Relaxed point defects in ScSe2 (C2/m)

Each is one defect in a periodic cell, named by the atoms that it adds and removes. Nearby atoms may have rearranged, and its site needn't be the most stable one. Unless it was free, the lattice is the bulk crystal's, which may come from another functional.

One interstitial H atom (HSc16Se32, charge +1), loosely relaxed in r2SCAN:
49
Lattice="0.9087 7.7821 -5.2898 0.9087 -7.7821 -5.2898 -14.2571 0 -0.035" pbc="T T T"
Sc -10.155 0.025 -9.508
Se -4.871 0.027 -9.419
Se -8.271 -1.923 -9.128
Se -1.128 0.024 -9.115
Se -8.279 1.979 -9.121
H -5.767 0.035 -7.178
Se -10.451 -3.952 -6.811
Se -3.249 -1.933 -6.774
Se -10.37 0.025 -6.807
Se -3.248 1.957 -6.763
Se -10.448 3.998 -6.809
Se -6.623 -3.854 -6.465
Sc -8.656 -2.082 -6.489
Sc -8.654 2.128 -6.482
Se -6.623 3.905 -6.465
Sc -8.506 -5.823 -6.439
Se 0.518 -5.833 -6.414
Sc -1.363 -3.882 -6.407
Se 0.527 -1.936 -6.411
Sc -1.362 0.007 -6.408
Se 0.527 1.954 -6.42
Sc -1.362 3.899 -6.407
Sc -8.501 5.875 -6.444
Se 0.516 5.852 -6.404
Se -6.86 0.021 -6.155
Se -12.951 -5.818 -4.221
Sc -3.889 -5.801 -4.181
Sc -11.094 -3.854 -4.223
Se -5.805 -3.863 -4.241
Sc -3.862 -1.962 -4.181
Se -12.966 -1.911 -4.21
Sc -11.065 0.025 -4.218
Se -12.96 1.967 -4.22
Sc -3.862 2.017 -4.169
Sc -11.093 3.917 -4.22
Se -5.807 3.917 -4.241
Se -12.956 5.872 -4.21
Sc -3.89 5.853 -4.189
Se -5.725 0.029 -4.097
Se -9.181 -1.918 -3.875
Se -9.188 1.975 -3.869
Se -2.02 -3.882 -3.81
Se -2.035 0.023 -3.823
Se -2.018 3.937 -3.809
Se -4.155 -1.94 -1.495
Se -11.273 0.024 -1.513
Se -4.156 1.962 -1.483
Sc -2.282 0.007 -1.118
Se -7.528 0.027 -1.047

One interstitial H atom (HSc16Se32, charge -1), loosely relaxed in r2SCAN:
49
Lattice="0.9087 7.7821 -5.2898 0.9087 -7.7821 -5.2898 -14.2571 0 -0.035" pbc="T T T"
Sc -10.141 -0.117 -9.504
Se -4.883 -0.128 -9.533
Se -8.237 -2.044 -9.195
Se -8.242 1.847 -9.157
Se -1.081 -0.085 -9.138
H -5.845 3.924 -7.305
Se -10.454 -3.794 -6.819
Se -3.304 -1.843 -6.814
Se -10.558 0.025 -6.832
Se -3.304 2.043 -6.807
Se -10.441 3.987 -6.817
Sc -8.574 -5.716 -6.483
Sc -1.424 -3.778 -6.452
Sc -8.589 -1.847 -6.48
Se -6.707 0.129 -6.451
Sc -1.415 0.114 -6.454
Sc -8.727 1.897 -6.516
Sc -1.415 4.007 -6.452
Se 0.46 -5.711 -6.445
Se -6.714 -3.754 -6.389
Se 0.464 -1.828 -6.42
Se 0.466 2.072 -6.445
Se 0.466 5.965 -6.428
Se -6.912 4.008 -6.264
Se -12.933 -5.959 -4.268
Se -12.933 1.819 -4.264
Sc -3.885 -5.965 -4.214
Sc -11.046 -4.004 -4.223
Se -5.761 -4.019 -4.185
Se -12.932 -2.07 -4.242
Sc -3.892 -2.042 -4.221
Sc -11.048 -0.119 -4.211
Se -5.793 -0.119 -4.248
Sc -3.863 1.803 -4.211
Sc -11.04 3.776 -4.222
Se -5.687 3.758 -4.172
Se -12.931 5.712 -4.249
Sc -3.861 5.757 -4.207
Se -2.029 -3.982 -3.858
Se -9.15 -2.043 -3.868
Se -9.145 1.845 -3.891
Se -2.011 3.799 -3.858
Se -1.997 -0.113 -3.848
Se -4.223 -1.853 -1.523
Se -11.437 0.179 -1.538
Se -4.218 2.042 -1.519
Sc -9.597 -1.695 -1.223
Se -7.597 0.123 -1.162
Sc -2.331 0.118 -1.169

One interstitial H atom (HSc16Se32, atomic moments summing to 0.6 μB), relaxed in r2SCAN:
49
Lattice="0.9087 7.7821 -5.2898 0.9087 -7.7821 -5.2898 -14.2571 0 -0.035" pbc="T T T"
Sc -10.172 -0.097 -9.515
Se -4.901 -0.091 -9.534
Se -8.264 -2.018 -9.187
Se -8.271 1.872 -9.151
Se -1.099 -0.048 -9.144
H -5.818 3.918 -7.268
Se -10.427 -3.823 -6.822
Se -3.284 -1.874 -6.817
Se -10.53 -0.016 -6.834
Se -3.287 2.016 -6.812
Se -10.414 3.958 -6.819
Sc -8.551 -5.735 -6.472
Sc -1.408 -3.809 -6.453
Sc -8.562 -1.873 -6.468
Se -6.681 0.101 -6.461
Sc -1.397 0.084 -6.456
Sc -8.716 1.864 -6.507
Sc -1.399 3.976 -6.452
Se 0.478 -5.747 -6.448
Se -6.675 -3.79 -6.396
Se 0.482 -1.862 -6.428
Se 0.486 2.036 -6.448
Se 0.487 5.928 -6.434
Se -6.889 3.973 -6.232
Se -12.957 -5.928 -4.263
Se -12.96 1.852 -4.258
Sc -3.897 -5.936 -4.223
Sc -11.069 -3.982 -4.233
Se -5.771 -3.982 -4.194
Se -12.957 -2.043 -4.242
Sc -3.907 -2.01 -4.229
Sc -11.078 -0.093 -4.22
Se -5.814 -0.082 -4.249
Sc -3.877 1.825 -4.217
Sc -11.066 3.801 -4.23
Se -5.714 3.805 -4.157
Se -12.961 5.741 -4.244
Sc -3.868 5.798 -4.211
Se -2.049 -3.949 -3.862
Se -9.178 -2.016 -3.857
Se -2.017 -0.08 -3.854
Se -9.172 1.876 -3.889
Se -2.035 3.828 -3.861
Se -4.204 -1.885 -1.525
Se -11.412 0.155 -1.54
Se -4.197 2.012 -1.528
Sc -9.586 -1.709 -1.212
Se -7.575 0.09 -1.17
Sc -2.313 0.084 -1.169

One interstitial Zn atom (Sc16Se32Zn, charge +2), relaxed in r2SCAN:
49
Lattice="0.9087 7.7821 -5.2898 0.9087 -7.7821 -5.2898 -14.2571 0 -0.035" pbc="T T T"
Sc -10.157 -0.039 -9.491
Se -4.852 0.036 -9.522
Se -8.282 -1.968 -9.132
Se -1.095 -0.011 -9.107
Se -8.19 1.952 -9.094
Zn -5.782 1.945 -7.976
Se -10.413 -3.91 -6.794
Se -3.249 -1.974 -6.774
Se -10.433 -0.021 -6.808
Se -3.337 1.946 -6.815
Se -10.432 3.912 -6.81
Sc -8.556 -5.838 -6.491
Sc -8.577 -1.985 -6.455
Sc -8.572 5.871 -6.454
Se 0.564 -5.836 -6.399
Se -6.643 -3.9 -6.408
Sc -1.326 -3.89 -6.416
Se 0.54 -1.935 -6.416
Se -6.668 0.024 -6.414
Sc -1.373 -0.04 -6.425
Sc -8.68 1.943 -6.403
Se 0.462 1.946 -6.407
Se -6.673 3.865 -6.397
Sc -1.372 3.932 -6.426
Se 0.54 5.827 -6.416
Se -12.896 -5.831 -4.208
Sc -3.756 -5.823 -4.211
Se -5.77 -3.907 -4.213
Sc -11.065 -3.841 -4.202
Se -12.976 -1.949 -4.207
Sc -3.86 -1.897 -4.162
Sc -11.112 0.007 -4.211
Se -5.791 0.02 -4.22
Se -13.001 1.952 -4.215
Sc -11.111 3.898 -4.212
Se -5.791 3.89 -4.207
Se -12.977 5.85 -4.207
Sc -3.861 5.81 -4.163
Sc -3.878 1.958 -4.128
Se -2.002 -3.861 -3.819
Se -9.191 -1.909 -3.842
Se -2.023 0.025 -3.833
Se -9.206 1.953 -3.837
Se -2.021 3.886 -3.835
Se -4.156 -1.916 -1.483
Se -11.319 0.016 -1.504
Se -4.14 1.945 -1.488
Se -7.553 0.01 -1.132
Sc -2.234 0 -1.125

One interstitial Zn atom (Sc16Se32Zn), loosely relaxed in r2SCAN:
49
Lattice="0.9087 7.7821 -5.2898 0.9087 -7.7821 -5.2898 -14.2571 0 -0.035" pbc="T T T"
Sc -10.134 -0.159 -9.502
Se -4.848 -0.071 -9.493
Se -8.233 -2.062 -9.129
Se -1.07 -0.112 -9.095
Se -8.171 1.855 -9.097
Zn -5.77 1.947 -7.965
Se -10.464 -3.813 -6.813
Se -3.292 -1.865 -6.784
Se -10.46 0.075 -6.827
Se -3.36 2.043 -6.816
Se -10.458 4.011 -6.818
Sc -8.585 -5.729 -6.487
Sc -8.617 -1.887 -6.457
Sc -8.576 5.963 -6.458
Se 0.515 -5.71 -6.389
Se -6.699 -3.772 -6.435
Sc -1.363 -3.771 -6.409
Se 0.489 -1.803 -6.408
Se -6.72 0.142 -6.37
Sc -1.408 0.08 -6.418
Sc -8.693 2.054 -6.401
Se 0.434 2.075 -6.411
Se -6.678 3.971 -6.42
Sc -1.396 4.056 -6.413
Se 0.494 5.97 -6.409
Se -5.716 -4.024 -4.254
Se -12.871 -5.959 -4.212
Sc -3.742 -5.936 -4.22
Sc -11.029 -3.962 -4.205
Se -12.926 -2.08 -4.215
Sc -3.817 -1.997 -4.164
Sc -11.073 -0.113 -4.215
Se -5.735 -0.112 -4.19
Se -12.951 1.826 -4.235
Sc -11.065 3.78 -4.214
Se -5.767 3.759 -4.219
Se -12.932 5.71 -4.213
Sc -3.859 5.717 -4.163
Sc -3.852 1.848 -4.136
Se -1.975 -3.958 -3.797
Se -9.145 -2.018 -3.838
Se -1.973 -0.069 -3.81
Se -9.165 1.842 -3.826
Se -2.002 3.805 -3.821
Se -4.205 -1.819 -1.493
Se -11.341 0.093 -1.513
Se -4.181 2.057 -1.506
Se -7.579 0.141 -1.115
Sc -2.28 0.118 -1.12

One interstitial Zn atom (Sc16Se32Zn, charge +1, atomic moments summing to 0.6 μB), loosely relaxed in r2SCAN:
49
Lattice="0.9087 7.7821 -5.2898 0.9087 -7.7821 -5.2898 -14.2571 0 -0.035" pbc="T T T"
Sc -10.146 -0.134 -9.49
Se -4.858 -0.047 -9.493
Se -8.251 -2.044 -9.13
Se -1.081 -0.09 -9.102
Se -8.177 1.875 -9.096
Zn -5.767 1.95 -7.959
Se -10.445 -3.838 -6.799
Se -3.274 -1.888 -6.785
Se -10.451 0.052 -6.813
Se -3.352 2.024 -6.821
Se -10.448 3.989 -6.808
Sc -8.573 -5.751 -6.491
Sc -8.602 -1.903 -6.457
Sc -8.567 5.949 -6.456
Se 0.536 -5.737 -6.393
Se -6.678 -3.802 -6.424
Sc -1.347 -3.794 -6.417
Se 0.513 -1.834 -6.411
Se -6.704 0.113 -6.375
Sc -1.391 0.054 -6.424
Sc -8.689 2.034 -6.406
Se 0.448 2.046 -6.413
Se -6.669 3.946 -6.418
Sc -1.383 4.031 -6.421
Se 0.517 5.935 -6.413
Se -12.884 -5.93 -4.212
Sc -3.748 -5.917 -4.219
Se -5.732 -3.994 -4.248
Sc -11.047 -3.937 -4.197
Se -12.95 -2.05 -4.213
Sc -3.832 -1.98 -4.168
Sc -11.091 -0.09 -4.204
Se -5.757 -0.082 -4.199
Se -12.974 1.854 -4.232
Sc -11.088 3.805 -4.206
Se -5.782 3.787 -4.22
Se -12.955 5.745 -4.212
Sc -3.868 5.731 -4.168
Sc -3.863 1.868 -4.135
Se -1.986 -3.936 -3.807
Se -9.163 -1.995 -3.841
Se -1.992 -0.045 -3.82
Se -9.182 1.866 -3.834
Se -2.014 3.823 -3.829
Se -4.185 -1.84 -1.496
Se -11.331 0.075 -1.502
Se -4.164 2.032 -1.503
Se -7.563 0.112 -1.112
Sc -2.259 0.094 -1.125

One interstitial Li atom (LiSc16Se32, charge -1), loosely relaxed in r2SCAN:
49
Lattice="0.9087 7.7821 -5.2898 0.9087 -7.7821 -5.2898 -14.2571 0 -0.035" pbc="T T T"
Sc -10.137 -0.14 -9.49
Se -4.834 -0.093 -9.496
Se -8.245 -2.053 -9.114
Se -1.071 -0.105 -9.112
Se -8.228 1.846 -9.09
Li -5.769 1.947 -7.962
Se -10.454 -3.81 -6.8
Se -3.283 -1.841 -6.799
Se -10.461 0.077 -6.808
Se -3.3 2.054 -6.822
Se -10.458 4.003 -6.802
Sc -8.569 -5.725 -6.438
Se 0.497 -5.696 -6.401
Se -6.684 -3.768 -6.447
Sc -1.38 -3.76 -6.427
Sc -8.593 -1.867 -6.432
Se 0.488 -1.8 -6.406
Se -6.732 0.121 -6.357
Sc -1.398 0.111 -6.43
Sc -8.657 2.053 -6.391
Se 0.467 2.086 -6.402
Se -6.693 3.993 -6.419
Sc -1.392 4.039 -6.424
Sc -8.563 5.957 -6.432
Se 0.491 5.979 -6.408
Se -5.706 -4.005 -4.265
Se -12.904 -5.969 -4.219
Sc -3.778 -5.934 -4.23
Sc -11.04 -3.994 -4.195
Se -12.925 -2.084 -4.216
Sc -3.843 -2.018 -4.19
Sc -11.057 -0.123 -4.198
Se -5.75 -0.116 -4.177
Se -12.934 1.813 -4.221
Sc -3.868 1.844 -4.186
Sc -11.055 3.774 -4.197
Se -5.767 3.761 -4.217
Se -12.929 5.702 -4.214
Sc -3.872 5.723 -4.19
Se -1.973 -3.96 -3.816
Se -9.154 -2.042 -3.823
Se -1.984 -0.074 -3.824
Se -9.168 1.84 -3.809
Se -2.003 3.806 -3.827
Se -4.192 -1.83 -1.508
Se -11.339 0.093 -1.508
Se -4.178 2.059 -1.523
Se -7.579 0.139 -1.118
Sc -2.292 0.125 -1.138

One interstitial Li atom (LiSc32Se64, charge +1), relaxed in r2SCAN:
97
Lattice="1.8174 7.7821 -10.5796 1.8174 -7.7821 -10.5796 -14.2571 0 -0.035" pbc="T T T"
Se -3.034 0.009 -20.094
Sc -8.329 -0.025 -20.036
Se 0.764 -0.017 -19.706
Se -1.481 -1.943 -17.365
Se -8.66 -0.019 -17.357
Se -1.478 1.947 -17.379
Sc -6.761 -1.973 -17.031
Se 2.347 -1.956 -16.993
Se -4.861 0.008 -16.973
Sc 0.433 -0.024 -17.028
Sc -6.845 1.946 -16.994
Se 2.324 1.947 -16.986
Se -4.014 -3.885 -14.765
Se -11.164 -1.952 -14.773
Se -4.005 0.017 -14.761
Se -11.167 1.947 -14.773
Se -4.005 3.876 -14.759
Sc -9.237 -3.891 -14.739
Sc -2.088 -1.948 -14.748
Sc -9.249 -0.006 -14.73
Sc -2.07 1.947 -14.727
Sc -9.249 3.899 -14.73
Se -0.192 -3.89 -14.423
Se -7.335 -1.944 -14.417
Se -0.186 -0.001 -14.423
Se -7.347 1.947 -14.41
Se -0.186 3.895 -14.424
Se -2.366 -5.835 -12.073
Se -9.527 -3.887 -12.06
Se -2.378 -1.944 -12.068
Se -9.521 0.001 -12.061
Se -2.381 1.947 -12.071
Se -9.52 3.892 -12.061
Se -2.377 5.838 -12.067
Sc -7.642 -5.835 -11.758
Sc -0.464 -3.883 -11.754
Se 1.454 -5.835 -11.711
Se -5.707 -3.906 -11.724
Sc -7.625 -1.941 -11.736
Se 1.45 -1.937 -11.711
Se -5.698 -0.003 -11.72
Sc -0.477 0.002 -11.745
Sc -7.619 1.947 -11.727
Se 1.444 1.947 -11.703
Se -5.699 3.897 -11.718
Sc -0.476 3.891 -11.745
Sc -7.625 5.835 -11.736
Se 1.451 5.831 -11.711
Se -12.036 -5.835 -9.497
Sc -2.868 -5.834 -9.488
Sc -10.146 -3.863 -9.456
Se -4.852 -3.897 -9.512
Se -12.06 -1.932 -9.49
Sc -2.952 -1.915 -9.453
Sc -10.132 0.008 -9.454
Se -4.912 -0.011 -9.479
Se -12.055 1.947 -9.487
Sc -3.004 1.947 -9.458
Sc -10.132 3.886 -9.454
Se -4.912 3.905 -9.477
Se -12.06 5.826 -9.491
Sc -2.951 5.81 -9.453
Se -8.234 -5.835 -9.105
Se -1.053 -3.869 -9.127
Se -8.232 -1.945 -9.119
Se -1.084 0.018 -9.128
Se -8.23 1.947 -9.122
Se -1.084 3.876 -9.128
Se -8.232 5.839 -9.119
Li -5.778 -5.839 -7.963
Se -10.477 -3.871 -6.778
Se -3.298 -1.946 -6.786
Se -10.446 0.017 -6.776
Se -3.3 1.946 -6.782
Se -10.446 3.875 -6.776
Sc -8.578 -1.916 -6.451
Sc -1.399 0.007 -6.45
Se -6.678 -3.898 -6.392
Sc -1.384 -3.864 -6.448
Se 0.53 -1.933 -6.414
Se -6.618 -0.012 -6.428
Sc -8.526 1.946 -6.447
Se 0.525 1.947 -6.418
Se -6.618 3.905 -6.426
Sc -1.399 3.886 -6.45
Se -12.981 -1.937 -4.193
Sc -3.905 -1.941 -4.168
Sc -11.054 0.002 -4.16
Se -5.831 -0.004 -4.187
Se -12.974 1.947 -4.201
Sc -3.911 1.947 -4.177
Se -9.153 -1.944 -3.837
Se -2.01 0.002 -3.843
Se -9.15 1.947 -3.834
Se -11.344 -0.001 -1.481
Sc -2.282 -0.005 -1.174
Se -7.525 0.018 -1.147

One interstitial C atom (CSc16Se32, charge +2), loosely relaxed in r2SCAN:
49
Lattice="0.9087 7.7821 -5.2898 0.9087 -7.7821 -5.2898 -14.2571 0 -0.035" pbc="T T T"
Se -5.343 0.324 -9.586
Sc -10.167 -0.119 -9.532
Se -8.281 -1.99 -9.169
Se -1.207 0.005 -9.122
Se -8.194 1.938 -8.98
Se -10.322 -3.936 -6.774
Se -3.238 -1.956 -6.768
Se -10.377 0.044 -6.827
Se -3.282 1.946 -6.798
Se -10.376 3.855 -6.826
Se -6.549 -3.718 -6.582
Sc -8.551 -1.909 -6.487
Sc -8.551 5.817 -6.488
Sc -8.338 -5.826 -6.441
Se 0.577 -5.837 -6.371
Sc -1.319 -3.907 -6.384
Se 0.528 -1.923 -6.42
Se -6.611 0.022 -6.424
Sc -1.359 0.027 -6.428
Se 0.529 1.951 -6.404
Se -6.609 3.893 -6.43
Sc -1.361 3.869 -6.426
Se 0.531 5.822 -6.422
Sc -8.507 1.956 -6.285
C -7.284 -5.839 -4.407
Se -6.254 -4.227 -4.281
Se -12.831 -5.838 -4.191
Sc -3.916 -5.842 -4.196
Sc -11.071 -3.777 -4.243
Se -12.977 -1.916 -4.212
Se -5.769 -0.107 -4.221
Sc -11.071 0.023 -4.208
Se -12.974 1.942 -4.197
Sc -3.987 1.939 -4.195
Sc -11.078 3.868 -4.21
Se -5.772 3.981 -4.223
Se -12.986 5.801 -4.211
Sc -3.7 -1.793 -4.115
Sc -3.708 5.677 -4.113
Se -9.188 -1.906 -3.879
Se -2.116 -3.904 -3.832
Se -1.983 0.075 -3.812
Se -9.183 1.949 -3.828
Se -1.986 3.814 -3.811
Se -4.148 -1.937 -1.479
Se -11.232 0.052 -1.485
Se -4.132 1.945 -1.466
Se -7.454 -0.153 -1.311
Sc -2.228 0.017 -1.094

One interstitial C atom (CSc16Se32, charge +4), relaxed in r2SCAN:
49
Lattice="0.9087 7.7821 -5.2898 0.9087 -7.7821 -5.2898 -14.2571 0 -0.035" pbc="T T T"
Sc -10.514 -0.187 -9.784
Se -4.941 -0.037 -9.692
Se -8.418 -1.805 -9.364
Sc -2.968 1.825 -9.297
Se -1.16 -0.071 -8.989
Se -10.279 0.146 -7.071
Se -10.411 -3.858 -6.993
Se -10.202 3.84 -7.035
Sc -8.585 -1.884 -6.679
Se -3.231 -2.047 -6.642
Se -6.539 -0.073 -6.63
Se -3.145 1.794 -6.594
Se -3.176 5.724 -6.627
Sc -8.386 1.927 -6.49
Se 0.546 -5.955 -6.394
Se 0.595 1.789 -6.442
Se -6.757 -3.994 -6.329
Sc -1.423 -4.048 -6.303
Se 0.557 -2.145 -6.298
Sc -1.319 -0.173 -6.283
Sc -1.335 3.743 -6.288
Se 0.59 5.707 -6.33
Se -6.613 3.953 -6.143
C -7.103 -4.4 -4.539
Sc -11.168 -3.556 -4.456
Sc -11.173 0.153 -4.506
Sc -11.125 3.969 -4.469
Se -5.865 -0.098 -4.374
Se -12.811 -5.71 -4.25
Se -13.028 2.067 -4.215
Sc -3.884 -1.971 -4.055
Se -13.041 -1.739 -4.096
Se -9.271 -1.72 -4.078
Se -13.156 5.729 -4.054
Se -8.647 -5.328 -4.021
Sc -3.959 1.897 -4.026
Se -9.217 2.053 -4.034
Sc -3.92 5.78 -4.046
Se -5.888 3.879 -3.924
Se -2.116 -3.964 -3.731
Se -2.099 -0.052 -3.699
Se -2.12 3.819 -3.717
Se -5.8 -3.959 -3.324
Se -11.351 0.015 -1.678
Sc -9.587 1.916 -1.475
Sc -9.433 -1.868 -1.331
Se -7.527 0.05 -1.33
Se -4.172 1.808 -1.344
Sc -2.271 -0.119 -1.011

One interstitial C atom (CSc16Se32), loosely relaxed in r2SCAN:
49
Lattice="0.9087 7.7821 -5.2898 0.9087 -7.7821 -5.2898 -14.2571 0 -0.035" pbc="T T T"
Sc -10.189 0.079 -9.579
Se -4.924 -0.121 -9.476
Sc -2.988 1.751 -9.346
Se -8.336 -1.859 -9.205
Se -8.336 1.971 -9.118
Se -1.13 -0.123 -9.04
Se -6.592 -3.586 -6.936
Se -10.363 -3.843 -6.819
Se -10.498 0.055 -6.844
Se -10.436 3.992 -6.844
Se -3.254 -2.009 -6.71
Se -3.225 1.832 -6.664
Sc -8.662 -1.784 -6.537
Sc -8.606 2.031 -6.472
Sc -8.554 5.956 -6.494
Se 0.478 -5.902 -6.409
Sc -8.31 -5.631 -6.424
Sc -1.404 -3.973 -6.35
Se 0.503 -2.033 -6.368
Se -6.688 0.086 -6.416
Se 0.51 1.891 -6.392
Se -6.713 3.945 -6.399
Se 0.481 5.774 -6.377
Sc -1.35 -0.082 -6.323
Sc -1.391 3.811 -6.342
C -6.741 -4.504 -5.357
Se -12.973 -5.767 -4.227
Sc -11.051 -3.839 -4.246
Se -12.948 -1.908 -4.184
Se -5.857 -0.127 -4.208
Sc -11.057 0.059 -4.203
Se -12.969 1.983 -4.196
Se -5.795 3.786 -4.234
Sc -11.071 3.929 -4.247
Se -12.969 5.876 -4.192
Sc -3.928 -2.037 -4.138
Sc -3.951 1.806 -4.1
Sc -3.929 5.732 -4.136
Se -5.77 -4.083 -3.86
Se -9.166 -1.904 -3.891
Se -9.219 1.972 -3.908
Se -2.097 -3.994 -3.766
Se -2.087 3.787 -3.762
Se -2.071 -0.106 -3.75
Se -11.251 0.12 -1.536
Se -4.174 -2.015 -1.43
Se -4.2 1.878 -1.398
Sc -2.308 -0.075 -1.063
Se -7.475 0.027 -1.141

One interstitial C atom (CSc16Se32, charge +3, atomic moments summing to 0.7 μB), loosely relaxed in r2SCAN:
49
Lattice="0.9087 7.7821 -5.2898 0.9087 -7.7821 -5.2898 -14.2571 0 -0.035" pbc="T T T"
Sc -10.505 -0.186 -9.787
Se -4.944 -0.033 -9.662
Sc -2.973 1.836 -9.296
Se -1.172 -0.077 -8.983
Se -10.264 0.147 -7.079
Se -10.409 -3.869 -6.993
Se -10.228 3.838 -7.047
Sc -8.578 -1.895 -6.69
Se -3.239 -2.051 -6.635
Se -6.544 -0.067 -6.601
Se -3.174 1.78 -6.598
Se -3.187 5.717 -6.627
Se 0.585 1.774 -6.454
Sc -8.373 1.955 -6.501
Se 0.53 -5.962 -6.393
Se -6.736 -3.991 -6.384
Sc -1.419 -4.052 -6.299
Se 0.541 -2.14 -6.303
Sc -1.328 -0.167 -6.273
Sc -1.34 3.72 -6.285
Se 0.571 5.698 -6.317
Se -6.624 3.958 -6.087
C -7.063 -4.387 -4.582
Sc -11.164 -3.551 -4.458
Sc -11.174 0.164 -4.514
Sc -11.131 3.963 -4.47
Se -12.786 -5.705 -4.261
Se -5.859 -0.098 -4.345
Se -13.033 2.072 -4.221
Sc -3.883 -1.983 -4.057
Se -13.033 -1.73 -4.103
Se -9.264 -1.715 -4.084
Se -9.325 5.968 -4.083
Se -8.614 -5.305 -4.046
Sc -3.985 1.915 -4.033
Se -9.215 2.052 -4.045
Se -13.145 5.737 -4.046
Sc -3.943 5.772 -4.048
Se -5.913 3.895 -3.856
Se -2.094 -3.967 -3.724
Se -2.106 -0.041 -3.687
Se -2.121 3.822 -3.716
Se -5.78 -3.952 -3.352
Se -11.334 0.009 -1.682
Sc -9.571 1.915 -1.489
Sc -9.42 -1.902 -1.343
Se -7.532 0.041 -1.303
Se -4.181 1.81 -1.34
Sc -2.276 -0.123 -1.003

One interstitial S atom (SSc16Se32, charge -2), loosely relaxed in r2SCAN:
49
Lattice="0.9087 7.7821 -5.2898 0.9087 -7.7821 -5.2898 -14.2571 0 -0.035" pbc="T T T"
Sc -10.306 -0.088 -9.821
Se -4.896 0.003 -9.625
Se -8.312 1.481 -9.393
Se -8.278 -1.934 -9.273
Se -1.16 -0.062 -9.007
Se -10.42 0.109 -7.037
Se -10.418 -3.887 -6.889
Se -10.539 3.891 -6.871
Se -3.248 1.89 -6.711
Sc -8.407 2.105 -6.651
Se -3.167 -1.942 -6.642
Sc -8.612 -1.812 -6.606
Se -6.597 0.039 -6.574
Sc -8.406 5.696 -6.65
Se 0.531 -5.881 -6.39
Se 0.531 -1.992 -6.425
Se 0.509 1.917 -6.389
Se 0.492 5.77 -6.442
Sc -1.323 -3.935 -6.311
Sc -1.341 -0.042 -6.284
Sc -1.403 3.838 -6.35
Se -6.88 -3.882 -6.182
Se -6.476 3.895 -5.781
Sc -11.222 0.164 -4.536
Se -12.789 -2.002 -4.282
Se -5.811 0.012 -4.334
Sc -10.926 3.918 -4.261
Se -12.794 -5.718 -4.247
Sc -10.537 -3.868 -4.164
Se -5.64 -3.887 -4.199
Se -13.012 2.094 -4.175
Se -13.009 5.753 -4.229
Sc -3.883 -5.88 -4.112
Sc -3.888 -1.886 -4.107
Se -9.24 -1.439 -4.099
Sc -4.036 2.031 -4.107
Sc -4.018 5.775 -4.098
Se -9.188 1.972 -3.984
Se -2.101 3.894 -3.787
Se -2.039 -3.889 -3.747
Se -2.076 0.078 -3.717
Se -5.79 3.906 -3.472
S -8.383 -3.878 -2.812
Se -11.328 -0.106 -1.747
Se -4.155 -1.957 -1.414
Se -4.079 1.881 -1.364
Se -7.51 -0.028 -1.283
Sc -9.52 1.834 -1.323
Sc -2.257 -0.053 -0.997

One interstitial S atom (SSc16Se32), loosely relaxed in r2SCAN:
49
Lattice="0.9087 7.7821 -5.2898 0.9087 -7.7821 -5.2898 -14.2571 0 -0.035" pbc="T T T"
Se -4.892 -0.015 -9.542
Sc -10.05 -0.078 -9.363
Se -1.162 -0.036 -9.269
Se -8.284 -2.096 -9.05
Se -8.197 1.912 -9.041
Se 0.373 1.959 -6.975
Se -3.232 -1.974 -6.909
Se -3.223 1.949 -6.9
Se -10.315 -0.09 -6.74
Se -10.315 3.934 -6.744
Se -10.324 -3.869 -6.64
Sc -1.408 -0.04 -6.565
Sc -1.403 3.956 -6.563
Se -6.586 -3.925 -6.462
Sc -1.311 -3.847 -6.549
Se 0.563 -1.898 -6.45
Se 0.562 5.813 -6.451
Sc -8.511 -5.863 -6.355
Se -6.6 0.008 -6.445
Sc -8.518 1.919 -6.358
Se -6.603 3.845 -6.421
Se 0.586 -5.829 -6.291
Sc -8.459 -1.973 -6.34
Sc -8.46 5.823 -6.338
S -12.432 1.916 -5.397
Sc -3.93 -5.849 -4.337
Sc -3.937 -1.947 -4.326
Sc -3.882 1.936 -4.311
Sc -3.937 5.813 -4.327
Se -12.817 -5.876 -4.152
Se -5.801 -3.907 -4.228
Se -12.984 -2.029 -4.233
Se -5.783 0.009 -4.227
Se -5.786 3.853 -4.203
Se -12.987 5.848 -4.231
Sc -10.954 -3.891 -4.076
Sc -11.236 0.023 -4.066
Sc -11.237 3.795 -4.067
Se -2.07 -3.879 -3.984
Se -2.017 -0.021 -3.966
Se -2.015 3.894 -3.974
Se -9.193 -1.859 -3.762
Se -9.312 1.914 -3.79
Se -13.198 1.913 -3.313
Se -4.14 -1.909 -1.62
Se -4.044 1.947 -1.602
Se -11.234 -0.072 -1.342
Sc -2.222 -0.023 -1.257
Se -7.493 -0.005 -1.197

One interstitial S atom (SSc16Se32, charge -1, atomic moments summing to 0.7 μB), loosely relaxed in r2SCAN:
49
Lattice="0.9087 7.7821 -5.2898 0.9087 -7.7821 -5.2898 -14.2571 0 -0.035" pbc="T T T"
Sc -10.306 -0.111 -9.55
Se -4.872 -0.038 -9.423
Se -8.314 -1.978 -9.087
Se -1.081 -0.123 -9.144
Se -8.373 1.54 -8.995
Se -6.455 -3.878 -6.873
Se -10.523 -3.841 -6.802
Se -3.209 -1.931 -6.82
Se -10.448 -0.033 -6.77
Se -3.246 1.927 -6.827
Se -10.458 3.938 -6.785
Se -6.684 3.936 -6.736
Sc -1.343 -3.883 -6.458
Sc -1.394 3.908 -6.464
Se 0.526 -5.817 -6.373
Se 0.512 -1.929 -6.367
Sc -1.374 0.013 -6.422
Sc -8.599 1.96 -6.375
Se 0.499 1.975 -6.41
Se 0.52 5.826 -6.404
Sc -8.492 -2.002 -6.307
Se -6.668 0.038 -6.348
Sc -8.572 5.896 -6.336
Sc -8.502 -5.622 -6.21
Se -5.431 -4.028 -4.748
Se -5.863 3.813 -4.45
S -8.234 -3.574 -4.368
Sc -11.369 0.128 -4.31
Sc -3.803 -5.987 -4.214
Se -12.864 -5.782 -4.211
Se -12.923 -2.05 -4.185
Sc -3.845 -1.972 -4.221
Sc -3.972 1.875 -4.232
Se -13.12 2.07 -4.166
Se -13.044 5.732 -4.178
Sc -3.973 5.748 -4.239
Sc -10.75 -3.868 -4.099
Se -5.808 -0.12 -4.137
Sc -11.015 3.883 -4.122
Se -2.017 -0.03 -3.861
Se -2.114 3.831 -3.868
Se -2.012 -3.947 -3.833
Se -9.288 1.935 -3.809
Se -9.359 -1.413 -3.67
Se -4.159 -1.933 -1.532
Se -11.323 0.125 -1.471
Se -4.082 1.902 -1.536
Sc -2.247 0.005 -1.135
Se -7.596 0.08 -1.033
